Relaxed structures: CsKAuBi

In CsKAuBi, every K atom was replaced by Li, Na or Rb. Each began in the structure of CsKAuBi, and the atoms and the lattice relaxed within its symmetry.

CsKAuBi (Ama2), relaxed in LDA (VASP):
{"group": "Ama2", "cell": {"a": 6.855, "b": 7.759, "c": 11.026}, "sites": [["Au", "4a", 0, 0, 0.9835], ["Bi", "4b", 0.25, 0.2695, 0.0068], ["Cs", "4b", 0.25, 0.1897, 0.6708], ["K", "4b", 0.25, 0.1893, 0.3389]]}

CsLiAuBi (Ama2), relaxed in PBEsol (our DFT code):
{"group": "Ama2", "cell": {"a": 5.751, "b": 7.429, "c": 13.032}, "sites": [["Au", "4a", 0, 0, 0.0551], ["Bi", "4b", 0.25, 0.1851, 0.5293], ["Cs", "4b", 0.25, 0.2632, 0.8227], ["Li", "4b", 0.25, 0.3087, 0.0929]]}

CsLiAuBi (Ama2), relaxed in LDA (VASP):
{"group": "Ama2", "cell": {"a": 5.701, "b": 7.325, "c": 12.735}, "sites": [["Au", "4a", 0, 0, 0.0555], ["Bi", "4b", 0.25, 0.1822, 0.5275], ["Cs", "4b", 0.25, 0.2657, 0.8221], ["Li", "4b", 0.25, 0.3067, 0.0949]]}

CsNaAuBi (Ama2), relaxed in PBEsol (our DFT code):
{"group": "Ama2", "cell": {"a": 6.173, "b": 7.709, "c": 12.458}, "sites": [["Au", "4a", 0, 0, 0.9581], ["Bi", "4b", 0.25, 0.2913, 0.9839], ["Cs", "4b", 0.25, 0.2119, 0.675], ["Na", "4b", 0.25, 0.1802, 0.383]]}

CsNaAuBi (Ama2), relaxed in LDA (VASP):
{"group": "Ama2", "cell": {"a": 6.082, "b": 7.599, "c": 12.097}, "sites": [["Au", "4a", 0, 0, 0.9579], ["Bi", "4b", 0.25, 0.2951, 0.9863], ["Cs", "4b", 0.25, 0.2084, 0.6762], ["Na", "4b", 0.25, 0.1825, 0.3796]]}

CsRbAuBi (Ama2), relaxed in LDA (VASP):
{"group": "Ama2", "cell": {"a": 6.973, "b": 7.805, "c": 11.227}, "sites": [["Au", "4a", 0, 0, 0.991], ["Bi", "4b", 0.25, 0.266, 0.0043], ["Cs", "4b", 0.25, 0.1899, 0.6685], ["Rb", "4b", 0.25, 0.1896, 0.3362]]}

CsRbAuBi (Ama2), held on the lattice of CsKAuBi, relaxed in r2SCAN (our DFT code):
{"group": "Ama2", "cell": {"a": 7.239, "b": 7.889, "c": 11.377}, "sites": [["Au", "4a", 0, 0, 0.9908], ["Bi", "4b", 0.25, 0.2601, 0.0044], ["Cs", "4b", 0.25, 0.1888, 0.6687], ["Rb", "4b", 0.25, 0.1872, 0.3362]]}

CsRbAuBi (Ama2), held on the lattice of CsKAuBi, relaxed in PBEsol (our DFT code):
{"group": "Ama2", "cell": {"a": 7.022, "b": 7.861, "c": 11.232}, "sites": [["Au", "4a", 0, 0, 0.9919], ["Bi", "4b", 0.25, 0.2645, 0.0043], ["Cs", "4b", 0.25, 0.1858, 0.6693], ["Rb", "4b", 0.25, 0.1845, 0.3346]]}

CsRbAuBi (Ama2), held on the lattice of CsKAuBi, relaxed in LDA (VASP):
{"group": "Ama2", "cell": {"a": 6.854, "b": 7.759, "c": 11.025}, "sites": [["Au", "4a", 0, 0, 0.9906], ["Bi", "4b", 0.25, 0.27, 0.0046], ["Cs", "4b", 0.25, 0.1868, 0.6701], ["Rb", "4b", 0.25, 0.1856, 0.3347]]}
